Relaxed structures: amorphous Sb47Ge20Se33

A learned potential made each cell by melting and quenching, and DFT then relaxed it at 0 K.

A cell of the glass, with its volume free (Ge20Sb46Se32), relaxed in r2SCAN+rVV10:
98
Lattice="14.2466 0 0 0 14.2466 0 0 0 14.2466" pbc="T T T"
Se 4.121 7.712 0.116
Ge 9.948 5.647 0.369
Ge 13.6 5.477 0.46
Ge 10.483 7.998 0.699
Sb 5.981 0.571 0.76
Sb 9.762 12.269 0.784
Se 0.975 3.807 0.904
Ge 14.019 12.153 0.964
Sb 6.271 3.447 1.098
Sb 7.917 8.619 1.127
Sb 12.003 13.834 1.703
Sb 3.315 0.447 1.906
Sb 1.498 10.372 2.107
Sb 2.872 6.855 2.248
Sb 5.409 10.578 2.367
Se 10.558 2.489 2.488
Se 13.679 6.711 2.497
Sb 3.897 4.049 2.702
Sb 8.847 4.616 2.775
Ge 11.554 7.72 2.841
Ge 3.332 12.181 2.933
Sb 7.552 0.024 3.186
Se 0.614 0.865 3.334
Sb 11.531 10.295 3.3
Ge 8.871 9.85 3.394
Sb 6.564 6.743 3.601
Sb 4.26 8.539 4.155
Sb 4.885 0.87 4.341
Se 10.481 6.197 4.361
Sb 7.157 11.65 4.366
Sb 12.788 13.999 4.51
Ge 11.073 1.855 4.708
Se 0.349 11.43 4.811
Se 0.897 4.456 4.879
Sb 7.797 2.941 5.057
Sb 5.395 4.647 5.156
Sb 1.823 2.083 5.333
Sb 8.432 7.946 5.443
Se 9.687 14.09 5.402
Sb 4.068 12.575 5.511
Ge 1.565 9.239 5.608
Sb 12.322 10.726 6.048
Sb 13.366 8.031 6.408
Sb 10.272 3.788 6.464
Se 3.143 6.696 6.666
Se 6.294 9.366 6.837
Sb 1.552 12.781 6.992
Sb 13.934 1.691 7.274
Sb 13.97 4.632 7.304
Se 6.629 1.547 7.462
Sb 6.865 5.581 7.684
Se 2.374 10.374 7.686
Se 9.754 10.749 7.826
Sb 10.503 13.947 7.856
Se 3.53 2.982 8.124
Ge 2.239 5.053 8.259
Se 10.588 6.757 8.273
Sb 4.931 7.655 8.346
Se 10.426 2.311 8.583
Se 6.325 12.332 8.746
Ge 5.836 3.367 8.858
Ge 7.58 10.157 8.941
Sb 14.243 8.393 9.118
Sb 13.363 11.097 9.114
Sb 7.981 14.242 9.235
Se 2.633 13.598 9.528
Sb 1.241 1.598 9.694
Sb 8.474 6.653 9.8
Ge 10.868 10.678 9.99
Ge 12.069 7.153 10.165
Se 13.029 4.778 10.254
Se 2.667 5.98 10.436
Se 13.283 0.26 10.675
Sb 4.447 10.495 10.809
Se 9.612 12.487 11.032
Ge 6.595 3.101 11.236
Sb 9.056 4.191 11.203
Sb 0.746 12.221 11.241
Ge 0.724 5.145 11.588
Sb 10.102 8.723 11.644
Se 5.905 8.492 11.675
Se 2.113 9.676 11.803
Sb 6.963 0.554 12.153
Se 3.427 2.243 12.586
Ge 1.172 3.026 12.864
Sb 4.923 4.358 12.909
Sb 7.508 10.223 12.9
Ge 10.78 13.652 12.896
Se 9.269 1.362 13.032
Se 0.161 6.968 13.038
Se 8.085 5.714 13.138
Sb 13.4 1.137 13.176
Se 13.357 10.684 13.364
Sb 4.965 11.738 13.441
Se 11.731 4.258 13.815
Ge 11.054 10.14 13.812
Se 1.118 13.787 13.952
Ge 3.076 9.903 14.101

A cell of the glass, with its volume free (Ge20Sb48Se34), relaxed in r2SCAN+rVV10:
102
Lattice="14.5771 0 0 0 14.5771 0 0 0 14.5771" pbc="T T T"
Sb 9.298 3.987 0.196
Sb 11.224 8.006 0.212
Sb 6.757 11.325 0.332
Sb 10.17 12.67 0.31
Sb 4.487 0.37 0.686
Se 3.628 7.854 0.737
Se 2.759 11.429 0.652
Se 0.558 2.24 1.349
Se 11.665 4.023 1.363
Se 8.537 6.107 1.502
Sb 12.171 14.425 1.51
Sb 2.249 4.276 1.559
Ge 10.703 10.246 1.622
Ge 4.943 3.664 1.716
Sb 13.329 6.758 1.786
Sb 0.247 9.27 1.88
Se 8.192 13.142 1.96
Sb 4.686 12.388 2.104
Se 6.066 1.654 2.357
Se 8.698 9.418 2.728
Ge 2.873 0.765 3.235
Se 1.262 13.435 3.192
Se 5.543 5.333 3.319
Sb 2.45 8.039 3.331
Se 9.337 1.721 3.539
Ge 11.048 3.36 3.559
Sb 12.163 10.75 3.867
Sb 12.667 13.583 4.187
Sb 1.782 3.549 4.271
Se 13.046 2.492 4.475
Sb 12.354 6.982 4.483
Ge 9.596 10.652 4.576
Sb 8.068 12.858 4.792
Se 10.421 5.245 4.862
Ge 3.297 10.121 5.037
Ge 2.508 12.576 5.049
Ge 10.206 14.505 4.988
Ge 4.155 4.479 5.069
Sb 0.565 6.077 5.113
Se 4.16 14.286 5.109
Se 5.634 10.126 5.619
Sb 0.143 9.591 6.005
Se 5.17 2.682 6.217
Sb 6.654 6.717 6.349
Se 9.512 9.008 6.356
Se 4.068 6.406 6.473
Ge 12.338 2.596 6.784
Se 11.877 12.042 7.091
Se 2.452 9.378 7.185
Se 1.515 13.125 7.196
Sb 10.009 1.31 7.288
Sb 7.245 3.957 7.262
Se 13.919 0.994 7.536
Sb 1.695 2.139 7.511
Sb 5.49 12.005 7.494
Se 8.069 12.268 7.494
Se 13.202 8.309 7.66
Ge 11.3 9.793 7.683
Ge 14.307 11.613 7.714
Sb 0.971 5.012 7.83
Sb 12.698 4.929 8.052
Se 6.723 8.051 8.641
Se 9.427 5.359 9.042
Sb 7.082 0.343 9.241
Sb 11.509 14.466 9.343
Sb 5.634 4.329 9.625
Se 10.875 9.533 9.963
Sb 8.395 10.467 10.012
Se 5.379 11.011 9.973
Ge 7.373 6.267 10.068
Sb 0.859 9.106 10.214
Sb 1.383 1.273 10.309
Se 13.273 3.792 10.318
Sb 13.919 11.567 10.394
Ge 11.492 2.217 10.716
Sb 9.055 13.478 10.726
Ge 9.534 3.71 10.827
Sb 1.825 13.002 10.898
Sb 5.06 13.507 10.874
Sb 7.188 2.445 11.243
Se 3.819 1.662 11.325
Sb 2.22 5.492 11.26
Sb 13.329 7.49 11.478
Se 3.958 7.357 11.693
Ge 8.195 7.035 12.283
Ge 2.538 9.264 12.289
Se 8.369 9.441 12.462
Se 12.327 13.65 12.539
Sb 10.417 5.526 12.598
Sb 3.27 3.569 13.1
Sb 8.569 0.24 13.212
Se 12.799 9.365 13.216
Sb 11.954 1.595 13.305
Sb 0.268 2.163 13.312
Sb 0.287 5.945 13.373
Ge 6.19 13.559 13.436
Sb 1.54 14.142 13.597
Sb 5.982 4.199 13.885
Ge 4.273 10.028 13.998
Ge 1.413 8.22 14.254
Sb 6.657 6.945 14.473
Sb 13.808 12.675 14.46

A cell of the glass, with its volume free (Ge20Sb46Se32), relaxed in r2SCAN+rVV10:
98
Lattice="14.219 0 0 0 14.219 0 0 0 14.219" pbc="T T T"
Sb 4.13 3.893 0.34
Sb 5.727 11.919 0.407
Sb 10.198 13.768 0.424
Sb 1.984 8.138 0.549
Ge 11.376 5.867 0.589
Sb 12.076 9.739 0.786
Sb 1.862 11.871 0.753
Sb 2.003 1.653 1.282
Ge 10.342 2.107 1.323
Se 9.272 6.623 1.414
Sb 6.63 0.621 1.575
Sb 0.008 13.817 1.857
Se 2.941 6.37 2.181
Sb 7.697 10.348 2.235
Sb 8.056 3.194 2.251
Ge 13.515 3.645 2.321
Sb 5.908 8.032 2.355
Ge 10.079 8.766 2.409
Se 12.838 5.911 2.53
Se 1.091 9.625 2.493
Ge 4.082 0.543 2.63
Se 3.662 12.381 2.638
Se 11.888 11.607 2.672
Se 11.94 2.016 3.142
Se 1.345 3.141 3.382
Se 5.294 3.826 3.482
Sb 9.496 13.407 3.937
Sb 4.376 9.496 4.288
Sb 2.147 7.622 4.381
Se 11.016 8.264 4.577
Ge 5.843 6.018 4.674
Sb 7.16 11.848 4.693
Sb 12.745 10.291 4.776
Se 0.671 12.612 4.791
Se 3.966 0.775 5.035
Sb 8.484 1.641 5.158
Ge 5.806 2.347 5.307
Ge 13.965 5.08 5.625
Se 3.537 5.725 5.85
Sb 0.066 0.645 6.014
Se 11.634 4.249 6.227
Sb 2.922 12.101 6.168
Sb 10.864 12.085 6.176
Se 7.519 5.075 6.293
Se 5.816 8.627 6.283
Sb 8.696 10.075 6.41
Ge 10.525 2.07 6.995
Se 13.595 7.085 7.064
Se 2.096 9.753 7.089
Se 7.841 0.049 7.256
Ge 11.18 6.474 7.37
Ge 5.74 3.504 7.543
Sb 1.196 3.504 7.596
Ge 4.044 7.425 7.7
Sb 12.17 14.147 7.846
Ge 1.741 13.876 7.899
Sb 3.474 1.718 8.208
Ge 6.182 6.03 8.243
Sb 5.346 11.389 8.256
Sb 0.181 10.039 8.834
Se 8.196 7.226 8.922
Sb 8.14 11.501 8.868
Se 9.548 3.043 8.99
Sb 7.257 1.82 9.083
Sb 1.535 5.985 9.055
Sb 13.428 2.558 9.489
Se 4.98 9.266 9.92
Se 11.264 9.48 9.923
Se 11.323 5.731 9.984
Sb 0.56 12.82 10.11
Ge 7.526 9.171 10.184
Sb 5.12 13.444 10.172
Se 10.749 13.361 10.633
Se 3.282 2.281 10.774
Ge 3.263 4.766 10.803
Se 5.642 5.239 10.948
Se 1.314 8.768 10.854
Sb 13.677 5.031 10.999
Ge 2.97 12.316 11.208
Ge 10.669 7.631 11.383
Sb 0.78 1.389 11.575
Ge 11.224 11.213 11.608
Ge 3.307 9.891 11.742
Sb 7.126 12.159 12.027
Sb 8.827 0.235 12.15
Sb 8.27 8.25 12.618
Sb 13.613 11.368 12.753
Se 2.347 5.038 12.97
Se 12.395 7.43 13.147
Sb 5.754 1.741 13.265
Se 3.227 13.536 13.281
Sb 11.349 3.522 13.476
Sb 5.951 5.904 13.524
Sb 12.901 14.026 13.502
Sb 7.845 3.735 13.621
Sb 9.54 10.642 13.631
Sb 4.729 9.188 14.076
Se 13.85 3.317 14.215

A cell of the glass, with its volume free (Ge20Sb48Se34), relaxed in r2SCAN+rVV10:
102
Lattice="14.414 0 0 0 14.414 0 0 0 14.414" pbc="T T T"
Se 4.041 1.985 0.339
Se 0.405 0.491 0.434
Sb 2.249 7.762 0.385
Se 8.977 6.452 0.533
Sb 9.088 11.477 0.714
Ge 13.875 7.453 0.775
Sb 7.085 4.631 0.945
Se 1.893 11.278 0.895
Sb 11.723 5.26 1.145
Sb 5.851 8.568 1.177
Sb 4.916 14.045 1.305
Se 14.096 3.879 1.398
Sb 7.253 1.136 2.244
Sb 10.408 9.393 2.331
Se 12.864 12.555 2.283
Ge 8.175 7.881 2.415
Se 6.267 11.483 2.47
Ge 0.255 11.072 2.645
Sb 12.658 1.989 2.761
Sb 4.322 3.91 2.782
Se 13.93 8.821 2.918
Sb 9.935 3.838 3.07
Sb 2.486 7.611 3.365
Sb 8.352 13.112 3.418
Sb 0.366 5.552 3.554
Sb 0.711 0.806 3.758
Se 4.627 6.239 3.985
Ge 8.756 6.105 4.075
Se 3.944 0.225 4.153
Se 10.664 0.218 4.171
Sb 4.672 10.471 4.269
Sb 1.968 3.353 4.384
Ge 11.888 12.625 4.49
Sb 5.795 2.055 4.587
Se 1.256 11.68 4.758
Sb 12.187 3.983 4.859
Sb 10.212 10.602 5.01
Se 6.824 9.369 5.293
Se 10.421 7.137 5.393
Ge 4.737 12.846 5.683
Se 7.211 5.408 5.838
Se 7.151 13.167 5.825
Se 1.04 6.485 6.21
Se 14.397 0.781 6.261
Sb 13.794 12.577 6.39
Se 8.844 2.344 6.479
Se 12.337 9.703 6.467
Sb 11.456 2.028 6.837
Ge 6.438 7.547 6.819
Sb 2.761 4.736 6.959
Sb 2.906 9.449 7.227
Ge 9.507 5.93 7.401
Ge 8.317 0.245 7.612
Se 10.468 13.353 7.647
Sb 3.113 13.944 7.65
Ge 4.27 7.261 8.094
Sb 9.013 11.226 8.16
Se 5.108 1.088 8.25
Se 12.112 6.233 8.348
Se 8.214 7.865 8.439
Se 0.984 3.79 8.626
Sb 0.687 8.347 8.713
Ge 11.284 9.905 8.663
Sb 12.029 3.762 9.228
Sb 2.996 11.534 9.218
Sb 6.344 4.837 9.541
Sb 9.08 3.587 9.626
Se 12.749 11.534 9.81
Se 1.336 0.326 9.948
Ge 11.303 7.792 10.067
Ge 2.521 2.6 10.193
Sb 5.656 11.499 10.227
Sb 5.286 8.568 10.28
Sb 8.546 0.475 10.558
Sb 2.096 6.486 10.576
Sb 5.636 0.499 10.774
Sb 0.58 10.19 11.025
Sb 8.752 11.908 10.959
Se 12.249 0.376 11.353
Ge 11.236 12.607 11.457
Ge 6.699 6.659 11.572
Ge 13.239 8.218 11.662
Sb 5.385 3.276 11.758
Sb 9.346 7.322 11.947
Sb 2.607 13.596 11.925
Ge 9.536 4.643 12.002
Se 14.32 6.104 11.954
Sb 2.983 8.804 12.084
Se 1.248 3.146 12.282
Sb 11.91 3.981 12.957
Ge 7.727 3.401 13.101
Sb 5.017 11.246 13.053
Sb 8.704 0.973 13.442
Ge 2.141 1.328 13.457
Sb 7.433 9.693 13.469
Sb 0.344 12.565 13.563
Se 6.389 13.448 13.568
Sb 11.564 1.214 13.777
Se 12.532 8.946 13.847
Se 11.333 12.167 13.807
Ge 5.62 6.385 13.948
Se 3.364 5.514 14.023

A cell of the glass, with its volume free (Ge20Sb46Se32), relaxed in r2SCAN+rVV10:
98
Lattice="14.3256 0 0 0 14.3256 0 0 0 14.3256" pbc="T T T"
Se 11.584 13.375 0.046
Sb 7.805 6.303 0.246
Sb 4.18 8.206 0.431
Sb 1.537 7.199 0.824
Se 9.055 1.951 0.988
Sb 11.396 6.066 1.139
Se 0.988 13.807 1.076
Sb 9.668 12.038 1.338
Sb 0.536 9.894 1.39
Ge 4.618 0.826 1.746
Sb 7.779 8.672 1.901
Se 5.998 13.25 2.15
Se 12.74 1.733 2.463
Ge 10.334 8.098 2.534
Sb 5.937 2.901 2.714
Se 2.796 10.529 2.712
Ge 2.483 0.194 2.846
Sb 3.563 4.481 2.83
Ge 10.445 1.459 2.869
Sb 13.727 5.732 2.984
Sb 4.491 7.135 3.064
Sb 11.896 10.155 3.261
Se 9.817 13.629 3.579
Se 1.459 2.094 3.787
Sb 7.262 6.693 4.021
Ge 13.787 8.273 4.009
Ge 2.171 8.501 4.315
Sb 13.913 12.688 4.303
Se 9.775 2.926 4.62
Sb 2.369 12.465 4.59
Ge 13.607 1.183 4.74
Se 9.994 7.226 4.783
Se 8.102 10.848 4.845
Se 12.694 4.389 5.018
Sb 7.676 1.476 5.071
Sb 4.408 2.949 5.241
Se 5.47 13.421 5.6
Se 1.899 5.818 5.65
Sb 10.421 9.77 5.82
Sb 6.388 8.324 6.249
Ge 11.132 0.064 6.33
Ge 7.385 12.362 6.543
Se 6.688 3.382 6.552
Sb 12.969 7.944 6.567
Se 2.695 9.509 6.861
Ge 13.905 12.05 6.879
Sb 14.027 5.309 7.032
Se 2.067 0.541 7.115
Se 8.695 14.273 7.265
Se 5.095 6.338 7.442
Ge 2.902 7.126 7.392
Ge 0.321 9.743 7.503
Se 11.628 12.198 7.595
Sb 4.555 0.281 7.798
Se 11.427 2.054 7.861
Sb 9.778 5.332 7.927
Sb 8.636 8.06 8.158
Se 6.755 11.078 8.438
Sb 1.093 13.092 8.873
Sb 4.334 11.95 9.123
Se 1.599 6.681 9.28
Sb 12.028 5.774 9.726
Sb 7.777 4.278 9.822
Se 0.289 10.217 9.875
Se 3.889 2.956 9.98
Ge 11.512 1.371 10.094
Se 11.194 9.459 10.12
Ge 7.362 6.934 10.236
Sb 9.58 12.519 10.502
Se 0.464 2.928 10.607
Ge 6.044 2.025 10.657
Sb 13.352 13.857 10.809
Ge 12.382 3.487 11.086
Se 5.308 7.764 11.122
Sb 2.012 8.688 11.102
Sb 5.668 13.249 11.286
Sb 9.174 0.862 11.411
Ge 11.139 7.571 11.538
Sb 8.152 10.27 11.608
Sb 2.566 4.499 11.672
Sb 3.05 14.274 11.896
Se 9.185 4.346 12.008
Sb 11.768 11.503 12.016
Ge 8.895 6.79 12.199
Sb 0.409 6.732 12.572
Sb 0.369 1.465 12.921
Se 6.159 2.551 13.081
Sb 5.166 6.056 13.111
Se 1.079 10.842 13.191
Sb 6.008 11.121 13.27
Ge 10.609 1.186 13.65
Sb 12.488 3.167 13.726
Se 9.739 9.95 13.674
Ge 4.082 1.586 13.768
Sb 12.527 8.136 13.757
Sb 2.883 12.462 14.124
Sb 2.21 3.403 14.298
Sb 7.45 13.385 14.324

A cell of the glass, with its volume free (Ge20Sb48Se34), relaxed in r2SCAN+rVV10:
102
Lattice="14.5477 0 0 0 14.5477 0 0 0 14.5477" pbc="T T T"
Sb 4.216 9.857 0.02
Se 0.098 12.765 0.176
Sb 13.834 5.964 0.679
Sb 6.741 5.727 0.775
Ge 13.295 10.942 0.992
Sb 2.089 5.381 1.069
Se 8.344 14.154 1.298
Ge 6.512 12.635 1.448
Se 8.281 7.65 1.624
Se 4.415 13.798 1.562
Se 12.2 0.879 1.833
Sb 1.365 2.735 1.817
Sb 2.632 11.903 2.161
Se 11.474 11.721 2.331
Ge 6.231 8.919 2.445
Se 0.284 9.75 2.386
Sb 13.554 4.119 2.874
Se 11.422 7.627 2.99
Se 3.141 8.124 3.01
Se 7.103 11.199 3.183
Ge 12.699 13.586 3.307
Se 8.017 4.457 3.359
Sb 9.007 2.066 3.502
Sb 3.643 2.269 3.588
Sb 0.832 13.779 3.759
Sb 5.344 4.758 3.932
Ge 13.549 8.392 3.864
Ge 14.539 6.155 4.268
Se 6.828 0.964 4.474
Sb 2.597 6.139 4.645
Sb 3.841 11.739 4.76
Se 6.372 8.296 4.885
Sb 10.333 9.216 4.875
Ge 11.112 5.686 5.043
Ge 4.102 9.097 4.992
Se 9.34 12.767 5.333
Ge 11.402 14.084 5.424
Sb 1.983 3.272 5.686
Se 12.773 9.728 5.686
Sb 1.194 11.884 5.905
Sb 10.243 1.882 6.219
Ge 8.154 0.168 6.299
Se 13.3 5.941 6.273
Sb 4.348 0.162 6.425
Sb 0.192 1.203 6.51
Se 9.781 7.279 6.461
Ge 5.642 4.508 6.601
Sb 2.597 7.939 6.891
Sb 6.267 11.352 7.018
Se 12.665 13.121 7.216
Sb 8.23 4.487 7.455
Sb 3.93 2.714 7.69
Sb 5.043 6.843 7.888
Sb 10.525 11.573 7.886
Sb 1.974 13.885 7.891
Se 3.963 10.977 8.304
Sb 6.454 13.954 8.262
Se 12.17 3.962 8.474
Se 7.893 9.987 8.541
Ge 14.452 2.847 8.712
Sb 1.21 5.222 9.087
Ge 14.09 10.696 9.129
Se 9.826 13.612 9.31
Sb 8.197 2.391 9.442
Sb 12.323 6.628 9.355
Sb 7.908 6.296 9.784
Sb 4.017 4.996 9.855
Se 11.599 9.998 9.935
Se 0.934 8.964 10.295
Se 14.253 1.385 10.563
Sb 10.836 2.967 10.563
Sb 4.51 9.808 10.57
Se 3.913 1.349 10.74
Ge 7.115 10.766 10.72
Ge 10.307 5.615 10.752
Se 14.054 12.524 10.846
Ge 8.661 12.771 11.297
Sb 6.846 4.115 11.403
Sb 14.249 6.133 11.453
Sb 1.781 2.532 11.744
Se 7.313 0.217 11.848
Ge 12.229 11.403 11.844
Sb 3.372 6.897 11.953
Sb 8.314 8.743 12.087
Sb 3.139 11.586 12.38
Ge 0.992 9.889 12.547
Sb 4.365 0.164 13.043
Sb 12.819 4.2 13.171
Sb 5.86 7.678 13.228
Sb 10.677 6.183 13.299
Sb 10.459 12.777 13.326
Sb 12.979 9.373 13.378
Ge 8.491 4.623 13.503
Se 3.494 4.753 13.501
Se 1.937 0.88 13.778
Se 6.787 11.46 13.916
Sb 12.911 14.539 14.038
Ge 7.682 1.065 14.083
Se 9.514 2.557 14.248
Se 1.998 8.423 14.229
Se 5.625 2.144 14.427
Sb 9.104 10.317 14.442
